Relaxed structures from a DFT study of a vacancy of N at the 180° domain wall on (11-20) in wurtzite AlN

They can include metastable forms and reference structures, such as a clean host or a free molecule. Learned potentials proposed many of the starting structures, and made any amorphous part.

The defect with the wall at one place (Al120N119, charge +3), relaxed in r2SCAN+rVV10:
239
Lattice="9.9454 0 0 0 10.7515 0 -0.0003 2.6871 23.3518" pbc="T T T"
N 2.801 2.967 0.816
Al 4.715 2.976 0.816
N 7.773 2.967 0.816
Al 9.687 2.976 0.814
N 0.314 4.736 0.817
Al 2.229 4.728 0.818
N 5.286 4.738 0.817
Al 7.2 4.728 0.817
N 2.8 8.342 0.817
N 7.772 8.342 0.817
Al 4.715 8.351 0.818
Al 9.687 8.35 0.818
N 0.314 10.111 0.816
Al 2.229 10.103 0.817
N 5.286 10.113 0.816
Al 7.2 10.103 0.817
N 2.814 0.274 2.345
Al 4.703 0.271 2.332
N 7.787 0.273 2.346
Al 9.676 0.269 2.33
N 0.329 2.053 2.341
Al 2.219 2.057 2.331
N 5.301 2.055 2.346
Al 7.189 2.056 2.331
N 2.814 5.649 2.348
Al 4.703 5.647 2.333
N 7.787 5.648 2.348
Al 9.676 5.647 2.331
N 0.328 7.429 2.346
Al 2.217 7.432 2.333
N 5.3 7.43 2.346
Al 7.189 7.432 2.333
N 2.814 2.958 3.896
Al 4.709 2.959 3.879
N 7.786 2.956 3.898
Al 9.682 2.958 3.869
N 0.326 4.745 3.897
Al 2.224 4.747 3.883
N 5.298 4.747 3.897
Al 7.194 4.747 3.882
N 2.812 8.332 3.896
Al 4.708 8.332 3.882
N 7.785 8.331 3.897
Al 9.681 8.331 3.88
N 0.327 10.12 3.893
Al 2.223 10.121 3.878
N 5.299 10.122 3.894
Al 7.194 10.12 3.88
N 0.333 2.051 5.431
Al 2.231 2.057 5.423
N 5.3 2.059 5.448
Al 7.194 2.055 5.421
Al 4.709 5.646 5.427
N 7.787 5.642 5.45
Al 9.681 5.648 5.421
N 0.328 7.434 5.447
Al 2.225 7.436 5.428
N 5.299 7.434 5.447
Al 7.195 7.434 5.427
N 2.815 11.022 5.442
Al 4.711 11.018 5.424
N 7.787 11.021 5.447
Al 9.682 11.014 5.419
N 2.812 5.645 5.451
Al 9.685 2.961 6.917
N 2.806 2.958 7.006
Al 4.703 2.963 6.964
N 7.794 2.956 7.011
N 0.324 4.744 7.004
N 5.297 4.747 7.003
Al 2.227 4.751 6.978
Al 7.189 4.75 6.973
N 2.812 8.334 7.001
Al 4.708 8.331 6.974
N 7.786 8.327 7
Al 9.681 8.339 6.966
N 0.326 10.129 6.998
Al 2.224 10.121 6.962
N 5.3 10.123 6.996
Al 7.192 10.111 6.965
N 0.329 2.048 8.542
Al 7.169 2.027 8.497
Al 2.234 2.063 8.537
N 5.3 2.059 8.547
Al 4.699 5.653 8.528
Al 9.682 5.691 8.503
N 0.335 7.446 8.543
Al 2.226 7.437 8.534
N 5.299 7.429 8.546
Al 7.184 7.436 8.53
N 2.818 11.04 8.531
Al 4.707 11.018 8.519
N 7.783 11.018 8.547
Al 9.664 11.01 8.518
N 2.808 5.643 8.558
N 7.796 5.641 8.551
Al 9.55 3.148 9.761
Al 4.707 3.006 10.021
Al 2.277 10.105 10.014
Al 7.191 10.09 10.048
N 7.773 2.95 10.123
N 2.814 2.954 10.11
Al 2.245 4.736 10.076
N 5.288 4.749 10.084
N 0.312 4.757 10.083
Al 7.183 4.784 10.072
N 2.797 8.344 10.082
Al 4.714 8.331 10.062
N 7.769 8.337 10.079
Al 9.671 8.323 10.053
N 0.329 10.104 10.061
N 5.267 10.107 10.072
Al 2.964 2.048 11.72
N 4.998 2.067 11.692
Al 7.177 2.096 11.65
Al 0.416 5.686 11.719
N 2.319 5.659 11.712
Al 5.383 5.679 11.724
N 7.303 5.659 11.718
Al 2.896 7.43 11.718
N 4.809 7.435 11.718
Al 7.86 7.433 11.725
N 9.783 7.444 11.721
Al 0.509 10.698 11.744
Al 5.356 10.944 11.716
N 7.309 11.027 11.694
N 2.326 11.053 11.718
N 2.346 2.955 13.236
Al 2.929 4.8 13.246
N 9.77 4.765 13.25
N 2.3 8.343 13.248
N 7.283 8.35 13.247
Al 5.367 3.011 13.342
N 7.272 2.979 13.254
N 4.796 4.768 13.255
Al 7.867 4.763 13.253
Al 0.415 8.293 13.283
Al 5.394 8.32 13.26
Al 2.92 10.109 13.295
N 4.792 10.117 13.258
Al 7.856 10.136 13.255
N 9.757 10.119 13.281
Al 0.568 3.16 13.601
N 4.8 2.058 14.816
Al 7.858 2.061 14.811
N 9.768 2.055 14.807
N 2.302 5.643 14.795
N 7.291 5.649 14.797
Al 5.395 5.663 14.834
Al 2.905 7.443 14.825
N 4.797 7.443 14.803
Al 7.858 7.449 14.823
N 9.757 7.453 14.818
Al 0.428 11.014 14.847
N 2.314 11.019 14.806
Al 5.397 11.015 14.831
N 7.29 11.028 14.794
Al 2.929 2.033 14.86
Al 0.411 5.697 14.861
N 2.3 2.958 16.346
N 7.291 2.957 16.346
N 4.799 4.748 16.35
N 9.771 4.744 16.35
Al 0.41 2.962 16.438
Al 5.396 2.964 16.393
Al 2.904 4.753 16.375
Al 7.867 4.753 16.372
Al 0.412 8.343 16.39
N 2.307 8.332 16.353
Al 5.386 8.336 16.378
N 7.28 8.339 16.355
Al 2.904 10.116 16.388
N 4.797 10.127 16.353
Al 7.869 10.126 16.376
N 9.768 10.132 16.359
N 4.796 2.061 17.907
Al 0.414 5.65 17.934
N 2.309 5.644 17.901
Al 5.386 5.648 17.927
N 7.283 5.646 17.902
Al 2.9 7.435 17.926
N 4.795 7.436 17.905
Al 7.869 7.438 17.924
N 9.767 7.435 17.907
Al 0.413 11.016 17.937
N 2.309 11.022 17.907
Al 5.386 11.02 17.928
N 7.281 11.022 17.904
Al 2.902 12.809 17.933
Al 7.864 12.809 17.929
N 9.762 12.803 17.923
Al 0.413 2.958 19.485
N 2.309 2.958 19.457
Al 5.386 2.959 19.475
N 7.281 2.958 19.457
Al 2.901 4.748 19.47
N 4.797 4.748 19.456
Al 7.871 4.748 19.47
N 9.769 4.746 19.456
Al 0.413 8.332 19.475
N 2.31 8.332 19.457
Al 5.386 8.333 19.471
N 7.282 8.332 19.457
Al 2.901 10.121 19.474
N 4.796 10.123 19.457
Al 7.871 10.121 19.471
N 9.768 10.12 19.462
Al 0.419 5.647 21.022
N 2.308 5.649 21.005
Al 5.392 5.648 21.02
N 7.281 5.649 21.005
Al 2.906 7.433 21.02
N 4.795 7.431 21.006
Al 7.877 7.433 21.02
N 9.767 7.429 21.008
Al 0.419 11.021 21.024
N 2.308 11.025 21.007
Al 5.392 11.022 21.021
N 7.28 11.025 21.006
Al 2.906 12.808 21.022
N 4.794 12.806 21.007
Al 7.876 12.808 21.022
N 9.766 12.804 21.011
Al 0.407 2.975 22.539
N 2.322 2.966 22.536
Al 5.38 2.976 22.536
N 7.294 2.966 22.537
Al 2.895 4.728 22.535
N 4.809 4.737 22.536
Al 7.866 4.728 22.535
N 9.78 4.736 22.535
N 2.322 8.341 22.537
N 7.295 8.341 22.537
Al 0.408 8.35 22.537
Al 5.38 8.351 22.536
Al 2.894 10.103 22.537
N 4.809 10.113 22.537
Al 7.866 10.103 22.536
N 9.781 10.111 22.538

The defect with the wall at one place (Al120N119, charge +3), relaxed in r2SCAN+rVV10:
239
Lattice="9.9454 0 0 0 10.7515 0 -0.0003 2.6871 23.3518" pbc="T T T"
N 2.804 2.967 0.818
Al 4.718 2.977 0.818
N 7.777 2.967 0.818
Al 9.691 2.976 0.815
N 0.318 4.737 0.819
Al 2.233 4.728 0.82
N 5.29 4.738 0.819
Al 7.204 4.729 0.82
N 2.804 8.342 0.819
N 7.777 8.343 0.82
Al 4.718 8.352 0.82
Al 9.691 8.351 0.819
N 0.318 10.112 0.818
Al 2.233 10.103 0.82
N 5.29 10.113 0.819
Al 7.204 10.104 0.819
N 2.818 0.274 2.349
Al 4.707 0.272 2.334
N 7.791 0.274 2.348
Al 9.68 0.27 2.332
N 0.333 2.053 2.343
Al 2.222 2.057 2.333
N 5.304 2.055 2.348
Al 7.193 2.057 2.332
N 2.818 5.649 2.35
Al 4.707 5.648 2.335
N 7.791 5.649 2.35
Al 9.68 5.648 2.333
N 0.332 7.429 2.348
Al 2.221 7.433 2.335
N 5.304 7.431 2.349
Al 7.193 7.433 2.335
N 2.817 2.958 3.898
Al 4.712 2.96 3.88
N 7.79 2.958 3.898
Al 9.685 2.959 3.869
N 0.33 4.747 3.898
Al 2.227 4.749 3.885
N 5.302 4.749 3.899
Al 7.197 4.749 3.885
N 2.816 8.333 3.898
Al 4.712 8.334 3.885
N 7.789 8.333 3.899
Al 9.685 8.332 3.881
N 0.33 10.121 3.894
Al 2.227 10.122 3.884
N 5.302 10.124 3.898
Al 7.198 10.122 3.881
N 0.336 2.052 5.432
Al 2.234 2.058 5.426
N 5.303 2.061 5.448
Al 7.196 2.058 5.421
Al 4.712 5.649 5.428
Al 9.684 5.651 5.421
N 0.331 7.436 5.448
Al 2.23 7.439 5.431
Al 7.198 7.435 5.429
Al 4.713 11.02 5.427
N 7.789 11.023 5.449
Al 9.685 11.016 5.418
N 2.815 5.646 5.453
N 7.79 5.644 5.454
N 5.303 7.436 5.451
N 2.818 11.023 5.451
Al 9.688 2.963 6.917
N 2.807 2.957 7.009
Al 4.703 2.964 6.961
N 7.798 2.958 7.008
N 0.327 4.745 7.005
N 5.3 4.748 7.005
Al 2.231 4.754 6.983
Al 7.194 4.754 6.98
N 2.818 8.34 7.001
Al 4.713 8.336 6.977
N 7.791 8.333 7.002
Al 9.686 8.344 6.965
N 0.331 10.132 6.996
Al 2.229 10.127 6.979
N 5.301 10.127 7.002
Al 7.194 10.117 6.967
Al 7.169 2.033 8.495
N 0.33 2.056 8.548
Al 2.24 2.062 8.544
N 5.298 2.058 8.538
Al 4.703 5.663 8.521
Al 9.687 5.697 8.495
Al 2.24 7.449 8.533
Al 7.194 7.443 8.53
N 0.341 7.453 8.537
Al 4.701 11.015 8.524
N 7.785 11.019 8.549
Al 9.67 11.014 8.508
N 2.807 5.65 8.559
N 7.797 5.643 8.56
N 5.301 7.443 8.552
N 2.808 11.028 8.562
Al 9.53 3.16 9.753
Al 4.732 3.011 10.013
N 2.827 2.979 10.102
N 7.752 2.955 10.119
N 0.329 4.765 10.105
Al 2.231 4.763 10.102
N 5.302 4.768 10.1
Al 7.169 4.8 10.109
Al 4.704 8.32 10.095
N 7.799 8.343 10.108
Al 9.684 8.293 10.072
N 2.815 8.35 10.108
N 0.342 10.12 10.075
Al 2.242 10.136 10.101
N 5.306 10.117 10.096
Al 7.178 10.109 10.059
Al 7.133 2.048 11.634
N 2.795 5.659 11.637
Al 4.715 5.68 11.631
N 7.779 5.659 11.643
Al 9.682 5.686 11.636
N 0.316 7.444 11.635
Al 2.239 7.433 11.631
N 5.29 7.436 11.637
Al 7.202 7.43 11.637
Al 9.587 10.697 11.611
Al 4.744 10.944 11.639
N 7.77 11.052 11.637
Al 2.923 2.096 11.705
N 5.101 2.067 11.662
N 2.791 11.027 11.662
N 2.326 2.949 13.231
N 7.285 2.954 13.245
Al 5.392 3.006 13.335
N 4.811 4.749 13.271
Al 7.853 4.736 13.279
Al 2.916 4.783 13.283
N 9.787 4.757 13.272
Al 0.427 8.323 13.302
N 2.33 8.337 13.276
Al 5.385 8.331 13.294
N 7.301 8.343 13.274
Al 2.909 10.09 13.308
N 4.832 10.107 13.284
Al 7.82 10.105 13.342
N 9.769 10.104 13.294
Al 0.549 3.148 13.594
N 9.77 2.048 14.813
N 4.799 2.059 14.808
Al 7.865 2.063 14.818
N 2.302 5.641 14.804
N 7.29 5.643 14.798
Al 5.399 5.653 14.827
Al 2.914 7.436 14.825
N 4.8 7.428 14.809
Al 7.873 7.436 14.822
N 9.764 7.446 14.813
Al 0.434 11.01 14.837
N 2.315 11.017 14.808
Al 5.392 11.017 14.837
N 7.28 11.039 14.825
Al 2.929 2.027 14.858
Al 0.417 5.691 14.853
N 2.304 2.955 16.345
N 7.292 2.957 16.349
Al 0.414 2.961 16.438
Al 5.396 2.963 16.391
Al 2.909 4.75 16.382
N 4.802 4.746 16.353
N 9.774 4.744 16.351
Al 7.872 4.751 16.378
Al 0.418 8.338 16.389
N 2.312 8.327 16.356
Al 5.391 8.331 16.381
N 7.287 8.334 16.354
Al 2.906 10.111 16.39
N 4.799 10.123 16.359
Al 7.875 10.121 16.393
N 9.772 10.129 16.357
Al 0.417 5.648 17.934
N 2.312 5.642 17.905
Al 5.389 5.646 17.928
N 7.287 5.644 17.905
Al 2.904 7.433 17.929
N 4.799 7.434 17.908
Al 7.873 7.436 17.927
N 9.771 7.434 17.908
Al 0.417 11.014 17.936
N 2.312 11.02 17.908
Al 5.388 11.017 17.932
N 7.284 11.021 17.913
Al 2.905 12.807 17.934
N 4.799 12.81 17.907
Al 7.867 12.808 17.932
N 9.765 12.802 17.924
Al 0.417 2.957 19.486
N 2.312 2.956 19.457
Al 5.389 2.958 19.476
N 7.285 2.957 19.46
Al 2.905 4.746 19.473
N 4.8 4.747 19.458
Al 7.875 4.747 19.472
N 9.772 4.745 19.458
Al 0.417 8.33 19.476
N 2.313 8.33 19.459
Al 5.39 8.332 19.473
N 7.286 8.331 19.46
Al 2.904 10.12 19.476
N 4.799 10.122 19.462
Al 7.875 10.12 19.477
N 9.772 10.119 19.463
Al 0.423 5.646 21.023
N 2.312 5.648 21.008
Al 5.396 5.647 21.022
N 7.284 5.648 21.008
Al 2.91 7.432 21.023
N 4.798 7.429 21.009
Al 7.881 7.432 21.023
N 9.771 7.428 21.01
Al 0.422 11.02 21.026
N 2.311 11.024 21.009
Al 5.395 11.021 21.024
N 7.284 11.024 21.011
Al 2.909 12.807 21.024
N 4.798 12.805 21.009
Al 7.88 12.807 21.024
N 9.769 12.803 21.013
Al 0.411 2.975 22.54
N 2.326 2.966 22.539
Al 5.384 2.975 22.538
N 7.298 2.966 22.539
Al 2.898 4.727 22.537
N 4.812 4.737 22.538
Al 7.87 4.727 22.537
N 9.784 4.735 22.537
N 2.326 8.341 22.539
N 7.298 8.341 22.539
Al 0.412 8.35 22.538
Al 5.384 8.351 22.538
Al 2.898 10.102 22.539
N 4.812 10.112 22.54
Al 7.87 10.102 22.539
N 9.784 10.111 22.54

The defect with the wall at one place (Al120N119, charge +3), relaxed in r2SCAN+rVV10:
239
Lattice="9.9454 0 0 0 10.7515 0 -0.0003 2.6871 23.3518" pbc="T T T"
N 2.806 2.966 0.817
Al 4.72 2.977 0.818
N 7.779 2.966 0.818
Al 9.692 2.976 0.815
N 0.319 4.737 0.819
Al 2.234 4.728 0.819
N 5.292 4.738 0.82
Al 7.206 4.727 0.82
N 2.805 8.341 0.819
N 7.778 8.342 0.82
Al 4.719 8.352 0.821
Al 9.692 8.351 0.82
N 0.319 10.112 0.82
Al 2.234 10.102 0.821
N 5.292 10.113 0.82
Al 7.205 10.102 0.821
N 2.817 0.274 2.349
Al 4.706 0.272 2.334
N 7.79 0.274 2.349
Al 9.679 0.27 2.332
N 0.332 2.053 2.342
Al 2.221 2.057 2.331
N 5.304 2.055 2.348
Al 7.192 2.057 2.332
N 2.817 5.65 2.349
Al 4.706 5.648 2.334
N 7.79 5.649 2.349
Al 9.679 5.648 2.332
N 0.331 7.429 2.348
Al 2.221 7.433 2.334
N 5.304 7.431 2.35
Al 7.192 7.433 2.335
N 2.815 2.959 3.895
Al 4.71 2.96 3.878
N 7.787 2.959 3.897
Al 9.682 2.959 3.867
N 0.327 4.747 3.897
Al 2.225 4.749 3.883
N 5.3 4.749 3.899
Al 7.195 4.749 3.883
N 2.814 8.333 3.897
Al 4.71 8.334 3.884
N 7.786 8.333 3.898
Al 9.682 8.333 3.88
N 0.328 10.121 3.896
Al 2.224 10.122 3.883
N 5.3 10.124 3.898
Al 7.195 10.122 3.881
N 0.332 2.053 5.429
Al 2.229 2.058 5.42
N 5.298 2.062 5.447
Al 7.191 2.059 5.42
Al 4.708 5.649 5.427
Al 9.68 5.652 5.419
N 0.327 7.437 5.448
Al 2.225 7.439 5.429
Al 7.194 7.437 5.428
N 2.812 11.023 5.449
Al 4.708 11.021 5.426
N 7.785 11.024 5.449
Al 9.68 11.017 5.42
N 2.811 5.647 5.45
N 7.785 5.646 5.452
N 5.299 7.437 5.45
Al 9.68 2.964 6.913
N 2.802 2.959 7
Al 4.697 2.965 6.96
N 7.79 2.959 7.007
N 0.321 4.746 7.003
N 5.294 4.749 7.003
Al 2.224 4.753 6.977
Al 7.188 4.754 6.976
N 2.812 8.339 6.999
Al 4.706 8.337 6.975
N 7.784 8.335 7.001
Al 9.678 8.346 6.964
N 0.322 10.134 7.001
Al 2.22 10.125 6.975
N 5.294 10.128 7
Al 7.187 10.119 6.967
Al 7.159 2.037 8.497
N 0.323 2.059 8.542
Al 2.23 2.059 8.525
N 5.286 2.059 8.537
Al 4.697 5.661 8.521
Al 9.681 5.7 8.491
Al 2.233 7.447 8.53
Al 7.186 7.446 8.529
N 0.334 7.456 8.536
Al 4.692 11.014 8.524
N 7.775 11.023 8.549
Al 9.661 11.017 8.518
N 2.801 5.649 8.552
N 7.79 5.647 8.555
N 5.294 7.442 8.55
N 2.796 11.026 8.558
Al 9.519 3.169 9.741
Al 4.743 3.003 10.027
N 2.817 2.973 10.085
N 7.743 2.958 10.113
N 0.32 4.774 10.1
Al 2.229 4.77 10.093
N 5.287 4.774 10.101
Al 7.16 4.804 10.097
N 2.801 8.337 10.107
Al 4.697 8.32 10.089
N 7.787 8.341 10.106
Al 9.678 8.297 10.069
N 0.32 10.134 10.098
Al 2.23 10.123 10.086
N 5.288 10.12 10.093
Al 7.161 10.111 10.052
Al 2.821 2.067 11.657
N 5.19 2.065 11.662
Al 7.146 2.07 11.666
N 2.804 5.649 11.654
Al 4.693 5.664 11.659
N 7.781 5.658 11.654
Al 9.661 5.674 11.652
N 0.325 7.447 11.651
Al 2.222 7.444 11.661
N 5.296 7.441 11.656
Al 7.185 7.452 11.662
Al 9.528 10.652 11.661
Al 4.742 10.946 11.66
N 2.823 11.005 11.658
N 7.748 11.039 11.661
N 2.794 2.969 13.22
N 7.768 2.97 13.191
N 0.339 4.788 13.178
Al 2.257 4.753 13.196
N 5.279 4.761 13.193
Al 7.169 4.778 13.183
N 2.791 8.339 13.196
Al 4.707 8.334 13.199
N 7.797 8.343 13.186
Al 9.71 8.311 13.222
N 0.322 10.122 13.202
Al 2.25 10.106 13.211
N 5.281 10.104 13.203
Al 7.172 10.077 13.233
Al 4.754 3.012 13.27
Al 9.563 3.21 13.531
N 4.834 2.05 14.84
N 7.313 5.648 14.817
N 2.351 5.652 14.826
N 4.824 7.433 14.826
N 9.797 7.434 14.841
N 2.33 11.029 14.828
N 7.291 11 14.834
Al 2.914 2.03 14.877
Al 7.816 1.992 14.889
N 9.765 2.042 14.868
Al 0.461 5.703 14.885
Al 5.392 5.677 14.863
Al 2.913 7.424 14.855
Al 7.876 7.417 14.853
Al 0.425 11.035 14.87
Al 5.373 11.023 14.864
N 9.781 4.735 16.34
Al 0.446 2.96 16.426
N 2.324 2.958 16.365
Al 5.401 2.962 16.399
N 7.29 2.958 16.366
Al 2.926 4.746 16.381
N 4.812 4.742 16.359
Al 7.884 4.747 16.375
Al 0.434 8.34 16.39
N 2.319 8.334 16.361
Al 5.402 8.332 16.379
N 7.292 8.329 16.359
Al 2.914 10.114 16.385
N 4.8 10.115 16.367
Al 7.887 10.106 16.389
N 9.777 10.122 16.362
Al 0.426 5.645 17.934
N 2.32 5.641 17.905
Al 5.4 5.645 17.934
N 7.298 5.64 17.906
Al 2.913 7.432 17.932
N 4.809 7.432 17.909
Al 7.884 7.431 17.932
N 9.78 7.431 17.909
Al 0.425 11.016 17.941
N 2.32 11.019 17.911
Al 5.397 11.016 17.936
N 7.294 11.017 17.91
Al 2.916 12.805 17.943
N 4.809 12.807 17.916
Al 7.882 12.805 17.943
N 9.778 12.806 17.923
Al 0.426 2.955 19.487
N 2.32 2.955 19.465
Al 5.397 2.956 19.481
N 7.293 2.955 19.465
Al 2.911 4.745 19.474
N 4.807 4.745 19.46
Al 7.883 4.744 19.474
N 9.78 4.743 19.458
Al 0.425 8.329 19.476
N 2.32 8.329 19.461
Al 5.397 8.33 19.474
N 7.293 8.329 19.46
Al 2.911 10.118 19.477
N 4.806 10.12 19.464
Al 7.882 10.118 19.477
N 9.778 10.118 19.464
Al 0.428 5.645 21.023
N 2.317 5.647 21.008
Al 5.401 5.646 21.024
N 7.29 5.647 21.008
Al 2.915 7.431 21.024
N 4.803 7.428 21.01
Al 7.887 7.43 21.024
N 9.776 7.427 21.01
Al 0.428 11.019 21.027
N 2.317 11.023 21.011
Al 5.4 11.02 21.026
N 7.289 11.022 21.011
Al 2.915 12.805 21.028
N 4.803 12.804 21.013
Al 7.886 12.805 21.028
N 9.775 12.802 21.015
Al 0.415 2.975 22.541
N 2.329 2.965 22.541
Al 5.387 2.975 22.541
N 7.301 2.965 22.542
Al 2.902 4.726 22.537
N 4.816 4.736 22.539
Al 7.873 4.726 22.537
N 9.787 4.735 22.537
Al 0.415 8.35 22.538
N 2.329 8.34 22.539
N 7.302 8.34 22.54
Al 5.388 8.35 22.538
Al 2.902 10.101 22.539
N 4.816 10.111 22.541
Al 7.873 10.101 22.54
N 9.788 10.11 22.541

The defect with the wall at one place (Al120N119, charge +3), relaxed in r2SCAN+rVV10:
239
Lattice="9.9454 0 0 0 10.7515 0 -0.0003 2.6871 23.3518" pbc="T T T"
N 2.808 2.966 0.817
Al 4.722 2.977 0.818
N 7.781 2.966 0.817
Al 9.695 2.976 0.815
N 0.321 4.737 0.818
Al 2.236 4.727 0.819
N 5.294 4.738 0.819
Al 7.208 4.727 0.819
N 2.807 8.341 0.819
N 7.78 8.341 0.819
Al 4.722 8.352 0.82
Al 9.694 8.351 0.819
N 0.321 10.112 0.818
Al 2.236 10.102 0.82
N 5.294 10.114 0.819
Al 7.208 10.102 0.819
N 2.818 0.273 2.349
Al 4.707 0.271 2.334
N 7.791 0.273 2.349
Al 9.68 0.27 2.332
N 0.333 2.053 2.343
Al 2.222 2.056 2.331
N 5.305 2.055 2.347
Al 7.193 2.056 2.332
N 2.818 5.649 2.349
Al 4.707 5.648 2.334
Al 9.68 5.647 2.332
N 0.332 7.429 2.348
Al 2.221 7.432 2.334
N 5.304 7.431 2.349
Al 7.193 7.432 2.334
N 7.791 5.648 2.35
N 2.814 2.958 3.896
Al 4.709 2.959 3.879
N 7.786 2.957 3.898
Al 9.682 2.958 3.868
N 0.326 4.746 3.898
Al 2.224 4.747 3.884
N 5.299 4.748 3.899
Al 7.194 4.748 3.884
N 2.813 8.332 3.898
Al 4.709 8.333 3.884
N 7.786 8.332 3.899
Al 9.682 8.331 3.881
N 0.327 10.12 3.896
Al 2.224 10.121 3.883
N 5.299 10.123 3.898
Al 7.194 10.121 3.881
N 0.33 2.051 5.431
Al 2.227 2.056 5.421
N 5.296 2.06 5.447
Al 7.19 2.057 5.421
Al 4.706 5.648 5.428
Al 9.678 5.65 5.421
N 0.325 7.435 5.449
Al 2.223 7.437 5.43
Al 7.192 7.435 5.429
Al 4.706 11.019 5.426
N 7.783 11.022 5.449
Al 9.678 11.015 5.42
N 2.809 5.645 5.452
N 7.783 5.644 5.454
N 5.297 7.435 5.451
N 2.81 11.021 5.45
Al 9.677 2.961 6.916
N 2.798 2.956 7.003
Al 4.694 2.963 6.96
N 7.787 2.957 7.009
N 0.317 4.744 7.006
N 5.29 4.747 7.005
Al 2.221 4.751 6.98
Al 7.185 4.752 6.979
N 2.808 8.337 7
Al 4.703 8.335 6.976
N 7.781 8.332 7.002
Al 9.675 8.343 6.965
N 0.319 10.132 7.002
Al 2.217 10.123 6.976
N 5.291 10.126 7.001
Al 7.184 10.117 6.967
Al 7.155 2.034 8.498
N 0.317 2.056 8.546
Al 2.225 2.057 8.53
N 5.283 2.057 8.536
Al 4.692 5.66 8.522
Al 9.676 5.695 8.496
Al 2.228 7.444 8.531
Al 7.181 7.443 8.53
N 0.329 7.452 8.538
Al 4.687 11.012 8.524
N 7.771 11.02 8.55
Al 9.656 11.012 8.52
N 2.795 5.646 8.556
N 7.785 5.644 8.559
N 5.289 7.44 8.552
N 2.791 11.024 8.559
Al 9.514 3.162 9.749
Al 4.737 3.004 10.022
N 2.812 2.971 10.088
N 7.736 2.956 10.118
N 0.312 4.767 10.108
Al 2.222 4.765 10.099
N 5.281 4.774 10.104
Al 7.155 4.804 10.104
N 2.793 8.335 10.108
Al 4.69 8.316 10.091
N 7.782 8.339 10.108
Al 9.674 8.289 10.073
N 0.314 10.127 10.099
Al 2.224 10.123 10.091
N 5.283 10.115 10.092
Al 7.157 10.109 10.053
Al 2.862 2.066 11.663
N 5.162 2.068 11.662
Al 7.132 2.068 11.663
N 2.787 5.642 11.662
Al 4.685 5.662 11.659
N 7.768 5.653 11.662
Al 9.654 5.659 11.662
N 0.309 7.444 11.66
Al 2.215 7.443 11.659
N 5.283 7.445 11.659
Al 7.177 7.452 11.658
Al 9.519 10.641 11.659
Al 4.74 10.934 11.659
N 2.815 10.999 11.662
N 7.737 11.034 11.661
N 2.824 2.977 13.237
N 7.744 2.959 13.212
N 0.321 4.768 13.218
Al 2.223 4.764 13.228
N 5.29 4.771 13.216
Al 7.156 4.801 13.222
N 2.803 8.338 13.21
Al 4.692 8.319 13.23
N 7.79 8.341 13.209
Al 9.675 8.294 13.248
N 0.323 10.122 13.216
Al 2.226 10.119 13.234
N 5.292 10.112 13.225
Al 4.735 3.009 13.306
Al 7.159 10.103 13.272
Al 9.507 3.181 13.618
N 2.797 5.654 14.748
N 7.792 5.654 14.74
N 5.29 7.434 14.746
N 2.79 11.026 14.744
N 7.778 11.024 14.748
N 0.329 2.042 14.752
Al 2.249 2.037 14.767
N 5.278 2.045 14.766
Al 7.161 2.004 14.792
Al 4.709 5.683 14.77
Al 9.699 5.723 14.797
Al 2.249 7.427 14.765
Al 7.199 7.421 14.761
N 0.334 7.451 14.759
Al 4.701 11.03 14.766
Al 9.68 11.031 14.769
N 2.347 2.96 16.378
Al 5.392 2.985 16.425
N 7.314 2.962 16.371
Al 2.912 4.731 16.406
N 4.826 4.744 16.374
Al 7.874 4.728 16.406
N 9.798 4.728 16.363
N 2.344 8.342 16.383
N 7.31 8.338 16.375
Al 0.435 8.364 16.419
Al 5.392 8.356 16.406
Al 2.908 10.102 16.412
N 4.822 10.119 16.378
Al 7.882 10.095 16.416
N 9.799 10.122 16.378
Al 0.454 2.979 16.455
Al 0.437 5.649 17.927
N 2.323 5.646 17.908
N 7.299 5.647 17.907
Al 5.408 5.65 17.926
Al 2.924 7.432 17.927
N 4.812 7.431 17.91
Al 7.892 7.433 17.923
N 9.783 7.429 17.906
Al 0.437 11.02 17.932
N 2.324 11.026 17.912
Al 5.408 11.021 17.927
N 7.298 11.025 17.91
Al 2.929 12.804 17.934
N 4.814 12.807 17.916
Al 7.893 12.806 17.929
N 9.783 12.803 17.919
Al 0.433 2.957 19.486
N 2.327 2.955 19.46
Al 5.405 2.959 19.481
N 7.301 2.956 19.458
Al 2.918 4.745 19.475
N 4.814 4.748 19.457
Al 7.89 4.746 19.475
N 9.786 4.746 19.454
Al 0.431 8.331 19.477
N 2.326 8.33 19.459
Al 5.404 8.333 19.475
N 7.3 8.33 19.457
Al 2.918 10.119 19.477
N 4.814 10.123 19.459
Al 7.889 10.12 19.477
N 9.785 10.12 19.459
Al 0.433 5.646 21.021
N 2.322 5.648 21.008
Al 5.405 5.647 21.022
N 7.295 5.648 21.007
Al 2.919 7.432 21.023
N 4.808 7.43 21.009
Al 7.891 7.432 21.022
N 9.78 7.428 21.008
Al 0.433 11.02 21.024
N 2.322 11.024 21.009
Al 5.405 11.021 21.023
N 7.294 11.024 21.009
Al 2.92 12.807 21.025
N 4.808 12.805 21.011
Al 7.891 12.807 21.024
N 9.78 12.803 21.012
Al 0.419 2.975 22.54
N 2.333 2.965 22.54
Al 5.391 2.976 22.539
N 7.305 2.965 22.539
Al 2.905 4.726 22.537
N 4.82 4.737 22.538
Al 7.877 4.726 22.537
N 9.791 4.736 22.536
N 2.333 8.34 22.539
N 7.306 8.34 22.539
Al 0.419 8.35 22.538
Al 5.391 8.351 22.538
Al 2.905 10.101 22.539
N 4.819 10.113 22.54
Al 7.877 10.101 22.538
N 9.791 10.111 22.539
